Relaxed point defects in CdHgAs4 (Pc)

Each is one defect in a periodic cell, named by the atoms that it adds and removes. Nearby atoms may have rearranged, and its site needn't be the most stable one. Unless it was free, the lattice is the bulk crystal's, which may come from another functional.

One Hg vacancy (As32Cd8Hg7, charge -2), relaxed in r2SCAN+rVV10:
47
Lattice="0 -11.3999 0 0.0141 -5.6999 -10.2981 11.0369 -5.6999 0.0003" pbc="T T T"
As 7.871 -20.035 -10.246
As 2.377 -14.291 -10.184
As 7.927 -14.287 -10.209
As 3.388 -16.107 -8.951
As 8.915 -10.391 -8.958
As 3.358 -10.329 -8.994
As 8.873 -16.096 -8.94
Cd 6.908 -17.924 -8.833
Cd 1.6 -6.718 -8.837
Cd 1.477 -12.18 -8.72
Cd 7.022 -12.225 -8.699
Hg 4.147 -14.96 -6.736
Hg 9.639 -14.965 -6.696
Hg 4.123 -9.267 -6.732
Hg 9.664 -9.224 -6.748
As 0.593 -7.492 -6.483
As 6.073 -7.441 -6.471
As 0.567 -13.133 -6.434
As 6.073 -13.138 -6.423
As 10.56 -11.404 -5.276
As 10.591 -17.065 -5.171
As 4.947 -11.417 -5.161
As 5.055 -5.683 -5.196
As 7.767 -14.178 -4.998
As 2.299 -14.149 -5.023
As 2.266 -8.503 -4.993
As 7.787 -8.45 -5.049
As 8.869 -12.389 -3.804
As 3.335 -6.706 -3.785
As 8.834 -6.668 -3.782
As 3.489 -12.628 -3.574
Cd 6.912 -10.583 -3.596
Cd 1.425 -4.866 -3.623
Cd 1.609 -10.772 -3.539
Cd 6.887 -16.269 -3.395
Hg 9.801 -7.844 -1.662
Hg 9.753 -13.59 -1.645
Hg 4.265 -7.783 -1.578
As 5.927 -15.114 -1.269
As 0.654 -9.651 -1.317
As 6.139 -9.61 -1.286
As 0.658 -3.911 -1.303
As 4.996 -11.42 -0.199
As 2.604 -2.864 -0.186
As 10.605 -11.375 -0.067
As 5.148 -5.639 -0.051
As 10.655 -5.703 -0.043

One Cd vacancy (As32Cd7Hg8, charge -2), relaxed in r2SCAN+rVV10:
47
Lattice="0 -11.3999 0 0.0141 -5.6999 -10.2981 11.0369 -5.6999 0.0003" pbc="T T T"
As 7.931 -20.001 -10.221
As 7.884 -14.316 -10.207
As 2.407 -8.645 -10.248
As 10.918 -17.101 -10.04
As 2.251 -14.263 -10.025
As 3.37 -16.13 -8.989
As 8.916 -16.11 -8.96
As 3.175 -10.576 -9.001
As 8.925 -10.384 -8.938
Cd 7.02 -17.956 -8.699
Cd 7.012 -12.221 -8.678
Cd 1.482 -6.584 -8.747
Hg 4.049 -9.294 -6.931
Hg 9.904 -9.054 -6.857
Hg 4.065 -15 -6.731
Hg 9.637 -15.001 -6.705
As 0.748 -12.936 -6.656
As 6.056 -7.532 -6.46
As 6.078 -13.215 -6.42
As 0.554 -7.483 -6.444
As 5.013 -11.401 -5.259
As 10.515 -11.379 -5.274
As 10.572 -17.118 -5.224
As 5.034 -5.738 -5.224
As 2.198 -14.144 -5.068
As 2.305 -8.491 -5.052
As 7.862 -8.54 -5.136
As 7.81 -14.177 -4.978
As 3.332 -12.414 -3.803
As 8.857 -6.777 -3.824
As 3.351 -6.747 -3.755
As 8.898 -12.408 -3.73
Cd 6.969 -16.344 -3.594
Cd 1.428 -10.578 -3.57
Cd 6.959 -10.605 -3.621
Cd 1.416 -4.93 -3.619
Hg 4.281 -13.571 -1.669
Hg 9.753 -7.898 -1.632
Hg 9.93 -13.256 -1.4
Hg 4.109 -7.845 -1.445
As 0.628 -9.598 -1.285
As 6.11 -9.622 -1.326
As 0.607 -3.997 -1.292
As 6.169 -3.951 -1.3
As 5.134 -11.418 -0.083
As 10.614 -5.704 -0.086
As 5.096 -5.676 -0.008

One As vacancy (As31Cd8Hg8, charge +1), relaxed in r2SCAN+rVV10:
47
Lattice="0 -11.3999 0 0.0141 -5.6999 -10.2981 11.0369 -5.6999 0.0003" pbc="T T T"
As 5.155 -17.166 -10.251
As 7.981 -20.021 -10.205
As 2.397 -14.366 -10.243
As 7.819 -14.334 -10.154
As 10.721 -11.453 -10.208
As 2.165 -8.884 -10.143
As 9.329 -16.054 -9.363
As 3.383 -16.127 -8.911
As 8.903 -10.422 -8.895
Cd 1.498 -12.278 -8.822
As 3.462 -10.45 -8.82
Cd 7.249 -17.857 -8.745
Cd 6.959 -12.207 -8.635
Cd 1.617 -6.669 -8.629
Hg 9.691 -14.975 -7
Hg 4.234 -9.161 -6.705
Hg 9.604 -9.238 -6.684
Hg 4.01 -15.02 -6.633
As 0.552 -13.186 -6.493
As 6.128 -7.353 -6.451
As 5.977 -13.228 -6.447
As 0.579 -7.47 -6.378
As 10.556 -17.058 -5.345
As 7.829 -14.249 -5.213
As 4.957 -11.45 -5.191
As 10.54 -11.404 -5.163
As 4.997 -5.656 -5.146
As 7.744 -8.467 -5.002
As 2.327 -8.449 -4.978
As 2.151 -14.229 -4.935
As 8.85 -18.035 -3.904
As 8.812 -12.497 -3.846
As 3.282 -12.463 -3.728
Cd 1.42 -10.614 -3.659
As 3.283 -6.644 -3.695
Cd 6.947 -16.216 -3.573
Cd 6.899 -10.675 -3.585
Cd 1.196 -4.915 -3.249
Hg 9.735 -13.851 -1.85
Hg 4.279 -7.908 -1.666
Hg 4.077 -13.647 -1.529
Hg 9.285 -7.303 -1.499
As 0.657 -9.768 -1.295
As 6.131 -9.709 -1.283
As 6.122 -3.909 -1.236
As 0.422 -4.877 -0.458
As 5.112 -5.722 -0.035

One As vacancy (As31Cd8Hg8, charge +3), relaxed in r2SCAN+rVV10:
47
Lattice="0 -11.3999 0 0.0141 -5.6999 -10.2981 11.0369 -5.6999 0.0003" pbc="T T T"
As 7.953 -20.055 -10.285
As 5.181 -17.17 -10.242
As 2.439 -14.362 -10.176
As 10.726 -11.478 -10.245
As 5.093 -11.366 -10.236
As 7.835 -14.304 -10.099
As 9.27 -16.029 -9.178
As 8.909 -10.435 -8.952
As 3.324 -10.349 -8.989
As 3.404 -16.157 -8.891
Cd 7.287 -17.907 -8.78
Cd 1.517 -12.339 -8.659
Cd 6.995 -12.191 -8.572
Cd 1.611 -6.665 -8.625
Hg 9.628 -14.93 -6.838
Hg 4.07 -14.96 -6.701
Hg 9.549 -9.27 -6.731
Hg 4.168 -9.249 -6.562
As 6.117 -7.447 -6.548
As 0.488 -13.207 -6.44
As 6.008 -13.205 -6.408
As 0.579 -7.498 -6.389
As 10.507 -17.061 -5.308
As 4.975 -5.727 -5.282
As 5.008 -11.422 -5.167
As 10.501 -11.413 -5.229
As 7.794 -14.208 -5.096
As 2.234 -14.149 -5.015
As 7.728 -8.499 -5.039
As 2.256 -8.49 -4.935
As 8.794 -18.066 -3.916
As 3.262 -12.376 -3.752
As 8.84 -12.45 -3.787
Cd 6.86 -16.284 -3.656
As 3.384 -6.722 -3.715
Cd 1.454 -4.924 -3.712
Cd 1.323 -10.621 -3.594
Cd 6.944 -10.628 -3.551
Hg 9.764 -13.851 -1.852
Hg 4.304 -13.539 -1.682
Hg 4.317 -7.917 -1.595
Hg 9.25 -7.353 -1.526
As 6.109 -3.966 -1.297
As 0.675 -9.732 -1.233
As 6.17 -9.707 -1.239
As 0.351 -4.867 -0.118
As 2.065 -3.087 -0.037

One As vacancy (As31Cd8Hg8, charge -1), relaxed in r2SCAN+rVV10:
47
Lattice="0 -11.3999 0 0.0141 -5.6999 -10.2981 11.0369 -5.6999 0.0003" pbc="T T T"
As 10.62 -17.094 -10.289
As 7.899 -14.259 -10.282
As 2.461 -8.626 -10.201
As 2.366 -14.238 -10.095
As 3.651 -10.462 -9.106
As 3.391 -16.115 -8.977
As 8.828 -16.063 -8.954
As 8.9 -10.269 -8.981
Cd 6.948 -17.979 -8.757
Cd 7.184 -12.235 -8.65
Cd 1.513 -6.577 -8.74
Cd 1.573 -11.886 -8.548
Hg 3.787 -9.339 -6.813
Hg 4.101 -15.068 -6.692
Hg 9.676 -14.951 -6.736
Hg 9.689 -9.228 -6.731
As 0.584 -13.131 -6.451
As 5.986 -13.136 -6.487
As 5.997 -7.547 -6.492
As 0.582 -7.441 -6.421
As 10.589 -17.066 -5.195
As 4.968 -11.363 -5.226
As 10.556 -11.357 -5.219
As 5.136 -5.705 -5.222
As 7.776 -14.113 -5.1
As 7.793 -8.427 -5.081
As 2.271 -14.162 -5.02
As 2.26 -8.412 -4.921
As 8.83 -18.039 -3.811
As 8.843 -12.374 -3.806
As 3.396 -6.614 -3.765
As 3.403 -12.468 -3.712
Cd 6.938 -10.548 -3.647
Cd 6.959 -16.133 -3.487
Cd 1.49 -10.647 -3.518
Cd 1.415 -4.855 -3.539
Hg 4.411 -13.911 -1.731
Hg 4.112 -7.995 -1.682
Hg 9.824 -7.817 -1.712
Hg 9.792 -13.535 -1.646
As 6.12 -9.653 -1.317
As 0.656 -9.603 -1.253
As 0.631 -3.923 -1.23
As 6.131 -4.363 -1.085
As 7.808 -14.316 -0.075
As 5.068 -11.448 -0.145
As 10.612 -5.676 -0.032

One As vacancy (As31Cd8Hg8, charge -3), loosely relaxed in r2SCAN+rVV10:
47
Lattice="0 -11.3999 0 0.0141 -5.6999 -10.2981 11.0369 -5.6999 0.0003" pbc="T T T"
As 2.428 -14.286 -10.225
As 10.576 -11.406 -10.208
As 2.464 -8.611 -10.156
As 7.743 -14.29 -10.062
Cd 5.802 -11.811 -9.688
As 3.405 -16.098 -8.957
As 8.652 -10.489 -8.976
As 8.907 -16.133 -8.95
As 3.498 -10.41 -8.851
Cd 7.004 -18 -8.686
Cd 1.559 -12.151 -8.654
Cd 1.525 -6.56 -8.658
Hg 4.351 -14.826 -6.85
Hg 9.614 -9.329 -6.863
Hg 9.699 -14.962 -6.741
As 6.155 -12.894 -6.726
Hg 3.825 -9.277 -6.576
As 0.557 -13.23 -6.463
As 6.015 -7.536 -6.416
As 0.671 -7.48 -6.322
As 5.081 -5.659 -5.251
As 10.604 -17.131 -5.204
As 7.757 -14.068 -5.194
As 5.009 -11.395 -5.217
As 10.612 -11.36 -5.21
As 2.349 -14.245 -5.121
As 7.83 -8.467 -5.043
As 2.28 -8.376 -4.689
As 3.396 -12.537 -3.774
As 8.889 -12.396 -3.836
As 8.885 -6.719 -3.753
Cd 7.046 -16.177 -3.653
Cd 6.978 -10.591 -3.638
As 3.507 -6.588 -3.595
Cd 1.486 -10.743 -3.5
Cd 1.489 -4.844 -3.52
Hg 4.366 -13.816 -1.671
Hg 9.858 -13.597 -1.719
Hg 9.637 -7.845 -1.456
Hg 4.548 -7.713 -1.371
As 6.219 -9.793 -1.276
As 6.28 -4.107 -1.281
As 0.635 -9.718 -1.231
As 0.633 -3.889 -1.223
As 5.086 -11.513 -0.063
As 10.662 -11.424 -0.053
As 7.954 -14.278 -0.009

One As vacancy (As31Cd8Hg8, charge +2, atomic moments summing to 0.6 μB), loosely relaxed in r2SCAN+rVV10:
47
Lattice="0 -11.3999 0 0.0141 -5.6999 -10.2981 11.0369 -5.6999 0.0003" pbc="T T T"
As 5.127 -11.398 -10.273
As 7.957 -20.035 -10.249
As 5.164 -17.182 -10.238
As 2.398 -14.367 -10.184
As 10.723 -11.466 -10.222
As 2.111 -8.863 -10.243
As 7.825 -14.331 -10.114
As 9.3 -16.04 -9.231
As 3.384 -16.159 -8.895
As 3.395 -10.424 -8.905
As 8.907 -10.421 -8.927
Cd 7.281 -17.877 -8.754
Cd 1.417 -12.272 -8.792
Cd 7.002 -12.216 -8.592
Cd 1.617 -6.708 -8.646
Hg 9.649 -14.944 -6.886
Hg 4.065 -14.98 -6.691
Hg 4.183 -9.222 -6.66
Hg 9.595 -9.235 -6.719
As 0.524 -13.168 -6.48
As 6.126 -7.413 -6.508
As 6.005 -13.204 -6.409
As 0.583 -7.484 -6.383
As 10.522 -17.059 -5.312
As 4.989 -11.421 -5.169
As 10.518 -11.404 -5.21
As 4.995 -5.699 -5.226
As 7.816 -14.211 -5.123
As 2.216 -14.158 -5.009
As 2.3 -8.471 -4.958
As 7.746 -8.487 -5.027
As 8.821 -18.062 -3.895
As 8.836 -12.451 -3.797
As 3.28 -12.411 -3.737
As 3.364 -6.699 -3.7
Cd 6.902 -16.259 -3.613
Cd 1.375 -10.615 -3.629
Cd 6.927 -10.633 -3.559
Cd 1.405 -4.899 -3.598
Hg 9.761 -13.839 -1.84
Hg 4.147 -13.605 -1.575
Hg 4.285 -7.914 -1.58
Hg 9.275 -7.345 -1.496
As 0.669 -9.751 -1.262
As 6.106 -3.933 -1.272
As 6.142 -9.716 -1.247
As 0.301 -4.881 -0.341

One As vacancy (As31Cd8Hg8, charge -2, atomic moments summing to 0.5 μB), relaxed in r2SCAN+rVV10:
47
Lattice="0 -11.3999 0 0.0141 -5.6999 -10.2981 11.0369 -5.6999 0.0003" pbc="T T T"
As 10.626 -11.386 -10.224
As 2.42 -14.268 -10.142
As 7.775 -14.219 -10.055
As 2.496 -8.663 -10.107
Cd 5.847 -11.715 -9.685
As 8.672 -10.494 -8.998
As 3.432 -16.101 -8.936
As 8.873 -16.095 -8.943
As 3.492 -10.491 -8.822
Cd 6.983 -17.989 -8.732
Cd 1.553 -6.568 -8.653
Cd 1.484 -12.129 -8.602
Hg 4.368 -14.808 -6.827
Hg 9.571 -9.355 -6.85
Hg 9.709 -14.963 -6.734
As 6.166 -12.882 -6.685
Hg 3.929 -9.301 -6.578
As 0.537 -13.262 -6.441
As 6.036 -7.532 -6.439
As 0.66 -7.479 -6.33
As 5.076 -5.667 -5.274
As 10.603 -17.138 -5.208
As 7.769 -14.07 -5.19
As 5.009 -11.413 -5.162
As 10.595 -11.367 -5.201
As 2.349 -14.254 -5.114
As 7.822 -8.472 -5.039
As 2.295 -8.406 -4.756
As 8.878 -12.403 -3.821
As 8.893 -6.727 -3.756
Cd 7.056 -16.204 -3.708
As 3.373 -12.556 -3.74
As 3.467 -6.581 -3.656
Cd 6.975 -10.583 -3.609
Cd 1.481 -10.732 -3.506
Cd 1.454 -4.838 -3.521
Hg 9.866 -13.577 -1.704
Hg 4.355 -13.849 -1.648
Hg 4.381 -7.849 -1.516
Hg 9.699 -7.82 -1.458
As 6.226 -9.699 -1.266
As 6.293 -4.133 -1.334
As 0.672 -9.672 -1.228
As 0.657 -3.894 -1.203
As 5.084 -11.461 -0.109
As 7.938 -14.302 -0.026
As 10.631 -11.402 -0.04

One interstitial Hg atom (As32Cd8Hg9, charge +2), loosely relaxed in r2SCAN+rVV10:
49
Lattice="0 -11.3999 0 0.0141 -5.6999 -10.2981 11.0369 -5.6999 0.0003" pbc="T T T"
As 2.417 -8.619 -10.258
As 7.873 -19.96 -10.182
As 7.921 -14.279 -10.204
As 2.29 -14.233 -10.244
As 3.381 -16.018 -9.087
As 8.899 -16.105 -8.998
Cd 1.387 -6.579 -8.97
As 3.351 -10.384 -8.917
As 8.885 -10.344 -8.932
Cd 7.034 -12.184 -8.76
Cd 6.972 -17.899 -8.665
Cd 1.439 -12.181 -8.683
Hg 4.192 -14.595 -6.988
Hg 9.565 -15.101 -6.733
Hg 4.063 -9.276 -6.685
Hg 9.646 -9.254 -6.711
Hg 2.732 -5.823 -6.576
As 6.166 -13.029 -6.452
As 0.548 -13.185 -6.443
As 0.584 -7.482 -6.37
As 6.032 -7.504 -6.436
As 10.573 -17.106 -5.198
As 5.023 -11.355 -5.187
As 10.545 -11.366 -5.167
As 2.315 -14.196 -5.089
As 4.98 -5.743 -5.146
As 7.819 -14.13 -5.047
As 7.764 -8.465 -5.04
As 2.262 -8.552 -4.889
As 3.357 -12.445 -3.79
As 8.845 -12.364 -3.757
As 8.824 -6.688 -3.811
Cd 6.944 -10.557 -3.574
As 3.337 -6.778 -3.614
Cd 7.03 -16.194 -3.526
Cd 1.425 -10.712 -3.499
Cd 1.475 -4.892 -3.542
Hg 4.285 -13.578 -1.676
Hg 9.728 -7.866 -1.68
Hg 9.71 -13.535 -1.62
Hg 4.29 -7.894 -1.5
As 0.57 -9.598 -1.325
As 6.183 -9.634 -1.275
As 0.608 -3.901 -1.307
As 6.133 -3.936 -1.245
As 5.126 -11.414 -0.091
As 10.623 -11.393 -0.092
As 10.504 -5.651 -0.127
As 5.071 -5.694 -0.012

One interstitial Hg atom (As32Cd8Hg9, charge +4), relaxed in r2SCAN+rVV10:
49
Lattice="0 -11.3999 0 0.0141 -5.6999 -10.2981 11.0369 -5.6999 0.0003" pbc="T T T"
As 2.265 -14.208 -10.279
As 10.753 -16.881 -9.753
As 8.938 -10.231 -9.118
As 3.587 -10.213 -8.975
Hg 10.961 -19.77 -8.931
Cd 6.843 -18.027 -8.869
As 3.231 -16.009 -8.943
As 8.686 -16.04 -8.919
Cd 1.422 -6.544 -8.807
Cd 7.118 -12.24 -8.723
Cd 1.834 -11.799 -8.017
Hg 4.16 -14.887 -6.828
Hg 9.655 -14.941 -6.708
Hg 4.238 -9.199 -6.644
As 6.104 -13.143 -6.507
Hg 9.442 -9.471 -6.47
As 0.582 -7.516 -6.542
As 6.136 -7.406 -6.492
As 0.549 -13.254 -6.257
As 10.605 -11.466 -5.262
As 4.997 -5.661 -5.325
As 10.479 -17.093 -5.23
As 5.075 -11.382 -5.25
As 7.749 -14.172 -5.066
As 2.283 -8.47 -5.087
As 2.373 -14.219 -4.989
As 7.689 -8.423 -4.944
As 3.337 -6.694 -3.863
As 3.4 -12.382 -3.82
As 8.846 -12.377 -3.847
Cd 1.489 -10.637 -3.793
Cd 6.879 -16.339 -3.65
As 8.846 -6.681 -3.746
Cd 1.448 -4.926 -3.59
Cd 6.891 -10.601 -3.508
Hg 9.968 -13.908 -2.151
Hg 9.885 -8.041 -1.832
Hg 4.436 -7.724 -1.778
Hg 4.237 -13.594 -1.725
As 6.138 -15.331 -1.39
As 0.751 -9.847 -1.441
As 6.1 -9.608 -1.23
As 0.63 -4.1 -1.233
As 7.943 -14.189 -0.211
As 10.547 -5.783 -0.181
As 4.91 -11.336 -0.073
As 7.951 -8.532 -0.022
As 5.192 -5.671 -0.032
As 2.368 -2.888 -0.006

One interstitial Hg atom (As32Cd8Hg9, charge -2), relaxed in r2SCAN+rVV10:
49
Lattice="0 -11.3999 0 0.0141 -5.6999 -10.2981 11.0369 -5.6999 0.0003" pbc="T T T"
As 7.823 -20.109 -10.264
As 7.949 -14.189 -10.253
As 5.139 -11.528 -10.285
As 2.413 -14.328 -10.154
As 3.439 -16.189 -8.975
As 8.839 -16.031 -9.003
As 3.408 -10.42 -8.956
As 8.996 -10.343 -8.884
Cd 6.934 -17.943 -8.785
Cd 1.452 -6.677 -8.802
Cd 1.501 -12.193 -8.688
Cd 7.122 -12.173 -8.638
Hg 9.348 -19.085 -7.628
Hg 0.767 -15.563 -7.45
Hg 4.139 -14.959 -6.727
Hg 9.635 -14.988 -6.747
Hg 4.131 -9.293 -6.705
As 0.533 -7.544 -6.452
As 6.046 -7.51 -6.45
As 6.09 -13.18 -6.434
As 0.632 -12.892 -6.3
As 10.371 -11.401 -5.392
As 7.952 -8.579 -5.263
As 5.062 -11.395 -5.185
As 4.934 -5.759 -5.228
As 10.517 -16.937 -4.985
As 7.761 -14.228 -5.003
As 2.34 -14.096 -4.976
As 2.242 -8.53 -5.003
As 8.842 -12.447 -3.771
As 8.787 -6.837 -3.827
As 3.229 -6.725 -3.759
Cd 1.281 -4.893 -3.768
Cd 6.904 -16.419 -3.678
As 3.429 -12.385 -3.687
Cd 7.036 -10.5 -3.641
Cd 1.513 -10.601 -3.443
Hg 4.387 -13.719 -1.705
Hg 9.84 -7.925 -1.734
Hg 9.733 -13.578 -1.599
Hg 4.219 -7.892 -1.65
As 0.646 -4.013 -1.352
As 6.195 -9.58 -1.34
As 6.161 -4.161 -1.34
As 0.625 -9.633 -1.223
As 5.128 -11.395 -0.19
As 10.558 -5.76 -0.118
As 10.619 -11.421 -0.041
As 2.429 -2.967 -0.002

One interstitial Hg atom (As32Cd8Hg9, charge +1, atomic moments summing to 0.6 μB), loosely relaxed in r2SCAN+rVV10:
49
Lattice="0 -11.3999 0 0.0141 -5.6999 -10.2981 11.0369 -5.6999 0.0003" pbc="T T T"
As 5.094 -11.402 -10.293
As 7.879 -19.971 -10.169
As 7.932 -14.273 -10.181
As 2.414 -8.617 -10.249
As 3.371 -16.013 -9.131
As 8.872 -16.094 -8.948
As 3.362 -10.379 -8.907
As 8.912 -10.362 -8.947
Cd 1.367 -6.602 -8.88
Cd 6.957 -17.898 -8.692
Cd 1.478 -12.213 -8.686
Cd 7.044 -12.188 -8.729
Hg 4.25 -14.625 -7.03
Hg 9.686 -9.263 -6.735
Hg 4.108 -9.207 -6.713
Hg 9.488 -15.1 -6.642
Hg 2.614 -5.674 -6.536
As 0.58 -13.198 -6.439
As 6.166 -13.029 -6.41
As 0.466 -7.611 -6.411
As 6.06 -7.441 -6.422
As 10.569 -17.131 -5.199
As 10.493 -11.448 -5.228
As 4.995 -11.334 -5.186
As 2.354 -14.191 -5.088
As 7.795 -8.478 -5.075
As 5.034 -5.689 -5.123
As 2.256 -8.52 -4.958
As 7.722 -14.176 -4.942
As 3.344 -12.425 -3.772
As 8.861 -6.74 -3.789
As 8.819 -12.387 -3.749
As 3.313 -6.732 -3.677
Cd 6.953 -10.55 -3.61
Cd 1.396 -4.881 -3.603
Cd 6.999 -16.333 -3.455
Cd 1.429 -10.655 -3.539
Hg 4.298 -13.552 -1.656
Hg 9.765 -7.895 -1.652
Hg 9.711 -13.505 -1.596
Hg 4.335 -7.872 -1.603
As 0.578 -9.572 -1.342
As 6.221 -9.615 -1.304
As 0.622 -3.95 -1.29
As 6.134 -3.941 -1.228
As 5.142 -11.387 -0.131
As 10.554 -5.65 -0.138
As 10.613 -11.397 -0.028
As 2.322 -8.502 -0.01

One interstitial Cd atom (As32Cd9Hg8, charge +2), loosely relaxed in r2SCAN+rVV10:
49
Lattice="0 -11.3999 0 0.0141 -5.6999 -10.2981 11.0369 -5.6999 0.0003" pbc="T T T"
As 2.431 -14.354 -10.275
As 7.923 -20.041 -10.24
As 7.907 -14.319 -10.216
As 2.309 -8.615 -10.203
As 8.905 -16.11 -8.963
As 3.401 -10.399 -9.029
As 8.916 -10.447 -9.011
As 3.384 -16.119 -8.949
Cd 1.405 -12.338 -8.931
Cd 7.048 -17.952 -8.794
Cd 7.024 -12.265 -8.696
Cd 1.475 -6.509 -8.695
Hg 4.235 -8.976 -6.916
Hg 9.659 -14.975 -6.765
Hg 9.563 -9.408 -6.753
Hg 4.117 -14.988 -6.736
As 6.083 -13.233 -6.456
Cd 2.685 -11.452 -6.479
As 0.57 -7.517 -6.467
As 6.188 -7.366 -6.465
As 0.575 -13.21 -6.418
As 10.56 -17.096 -5.206
As 5.043 -11.471 -5.18
As 10.59 -11.435 -5.232
As 5.038 -5.683 -5.217
As 7.803 -14.211 -5.056
As 2.301 -8.535 -5.073
As 2.295 -14.259 -4.963
As 7.836 -8.461 -5.042
As 8.86 -12.428 -3.831
As 3.385 -6.773 -3.809
As 8.877 -6.701 -3.765
As 3.368 -12.506 -3.658
Cd 6.963 -16.301 -3.59
Cd 7.04 -10.559 -3.556
Cd 1.467 -10.657 -3.526
Cd 1.457 -5.021 -3.548
Hg 9.735 -13.615 -1.705
Hg 4.304 -7.9 -1.679
Hg 9.76 -7.895 -1.641
Hg 4.265 -13.637 -1.493
As 6.155 -9.672 -1.285
As 0.618 -9.646 -1.308
As 0.614 -3.962 -1.331
As 6.163 -3.995 -1.29
As 5.095 -11.431 -0.052
As 10.545 -11.417 -0.14
As 5.135 -5.775 -0.074
As 10.643 -5.744 -0.097

One interstitial Cd atom (As32Cd9Hg8, charge -2), relaxed in r2SCAN+rVV10:
49
Lattice="0 -11.3999 0 0.0141 -5.6999 -10.2981 11.0369 -5.6999 0.0003" pbc="T T T"
As 10.643 -17.124 -10.293
As 5.17 -11.54 -10.254
As 2.458 -8.665 -10.285
As 7.845 -20.097 -10.227
As 2.383 -14.318 -10.154
As 7.965 -14.184 -10.248
As 8.839 -16.021 -8.981
As 3.365 -16.163 -8.925
As 3.432 -10.417 -8.939
As 9.049 -10.356 -8.882
Cd 6.899 -17.909 -8.79
Cd 1.431 -6.675 -8.808
Cd 1.533 -12.188 -8.667
Cd 7.155 -12.18 -8.598
Hg 9.349 -19.023 -7.647
Cd 0.648 -15.55 -7.504
Hg 4.118 -14.978 -6.684
Hg 9.652 -15.003 -6.708
Hg 4.155 -9.305 -6.681
As 6.057 -7.506 -6.451
As 6.098 -13.206 -6.41
As 0.554 -7.55 -6.449
As 0.701 -13.002 -6.302
As 10.44 -11.38 -5.403
As 7.958 -8.591 -5.28
As 5.079 -11.411 -5.164
As 4.974 -5.76 -5.202
As 10.557 -17.011 -5.021
As 7.781 -14.234 -4.967
As 2.259 -8.542 -4.993
As 2.37 -14.135 -4.905
As 8.873 -12.424 -3.787
As 8.814 -6.865 -3.842
As 3.452 -12.395 -3.654
As 3.265 -6.748 -3.748
Cd 1.316 -4.937 -3.719
Cd 6.944 -16.433 -3.639
Cd 7.056 -10.49 -3.633
Cd 1.519 -10.629 -3.452
Hg 9.844 -7.97 -1.752
Hg 4.439 -13.694 -1.651
Hg 9.73 -13.55 -1.593
Hg 4.238 -7.903 -1.625
As 6.209 -9.587 -1.326
As 6.192 -4.165 -1.305
As 0.659 -4.029 -1.326
As 0.615 -9.626 -1.248
As 5.089 -11.37 -0.172
As 10.566 -5.775 -0.16

One interstitial Cd atom (As32Cd9Hg8, charge -4), relaxed in r2SCAN+rVV10:
49
Lattice="0 -11.3999 0 0.0141 -5.6999 -10.2981 11.0369 -5.6999 0.0003" pbc="T T T"
As 2.358 -14.199 -10.195
As 7.773 -20.132 -10.067
As 10.659 -17.256 -10.092
As 3.193 -16.061 -8.901
As 8.833 -16.023 -8.938
As 9.051 -10.488 -8.875
As 3.567 -10.323 -8.909
Cd 1.339 -6.773 -8.903
Cd 6.869 -17.808 -8.653
Cd 7.097 -12.292 -8.67
Cd 1.72 -12.12 -8.521
Hg 9.426 -19.089 -7.724
Hg 3.776 -7.757 -7.65
Cd 0.607 -15.653 -7.447
Hg 4.133 -15.005 -6.646
Hg 9.583 -15.05 -6.606
As 6.064 -13.194 -6.41
As 0.481 -7.59 -6.433
As 6.134 -7.503 -6.368
As 0.747 -13.074 -6.255
As 4.881 -11.324 -5.396
As 10.369 -11.446 -5.34
As 8.051 -8.577 -5.269
As 2.407 -8.601 -5.216
As 5.078 -5.738 -5.119
As 10.63 -17.036 -4.996
As 7.706 -14.234 -4.892
As 2.401 -14.149 -4.806
Cd 6.873 -10.488 -3.82
As 8.925 -6.89 -3.785
As 3.268 -6.85 -3.827
Cd 1.341 -5.035 -3.787
As 8.756 -12.423 -3.699
As 3.513 -12.332 -3.661
Cd 7.037 -16.492 -3.524
Cd 1.605 -10.478 -3.484
Hg 9.937 -8.175 -1.796
Hg 4.271 -7.936 -1.678
Hg 4.443 -13.617 -1.576
Hg 9.606 -13.542 -1.467
As 6.173 -9.698 -1.379
As 0.644 -4.316 -1.351
As 0.573 -9.584 -1.268
As 6.181 -4.145 -1.276
As 10.521 -5.791 -0.268
As 5.042 -11.369 -0.07
As 2.359 -3.113 -0.12
As 7.946 -8.573 -0.031
As 5.111 -5.877 -0.018

One interstitial Cd atom (As32Cd9Hg8, charge -1, atomic moments summing to 0.5 μB), loosely relaxed in r2SCAN+rVV10:
49
Lattice="0 -11.3999 0 0.0141 -5.6999 -10.2981 11.0369 -5.6999 0.0003" pbc="T T T"
As 7.977 -14.19 -10.251
As 7.879 -20.079 -10.212
As 5.177 -11.502 -10.229
As 2.358 -14.345 -10.11
As 8.842 -16.023 -8.982
As 3.377 -16.188 -8.917
As 3.436 -10.375 -8.939
As 9.057 -10.373 -8.894
Cd 6.881 -17.898 -8.774
Cd 1.455 -6.7 -8.784
Cd 1.532 -12.138 -8.74
Cd 7.156 -12.204 -8.595
Hg 9.32 -19.026 -7.59
Cd 0.508 -15.538 -7.546
Hg 4.114 -15.01 -6.687
Hg 9.639 -15.039 -6.694
Hg 4.134 -9.311 -6.655
As 6.099 -13.229 -6.418
As 0.787 -13.013 -6.371
As 0.554 -7.563 -6.439
As 6.032 -7.499 -6.438
As 10.444 -11.406 -5.388
As 7.921 -8.581 -5.262
As 5.099 -11.419 -5.187
As 4.977 -5.76 -5.172
As 10.588 -17.071 -5.086
As 7.793 -14.218 -4.963
As 2.256 -8.527 -4.973
As 2.376 -14.139 -4.919
As 8.828 -6.856 -3.858
As 8.866 -12.408 -3.774
As 3.469 -12.39 -3.678
As 3.261 -6.741 -3.721
Cd 1.311 -4.939 -3.712
Cd 6.963 -16.419 -3.631
Cd 7.027 -10.484 -3.603
Cd 1.508 -10.64 -3.474
Hg 9.841 -7.949 -1.761
Hg 4.457 -13.723 -1.706
Hg 9.749 -13.563 -1.604
Hg 4.214 -7.857 -1.565
As 0.627 -9.646 -1.255
As 6.176 -9.566 -1.297
As 6.23 -4.154 -1.29
As 0.663 -4.002 -1.333
As 5.076 -11.378 -0.18
As 10.596 -5.791 -0.15
As 10.611 -11.4 -0.031
As 2.465 -2.942 -0.016
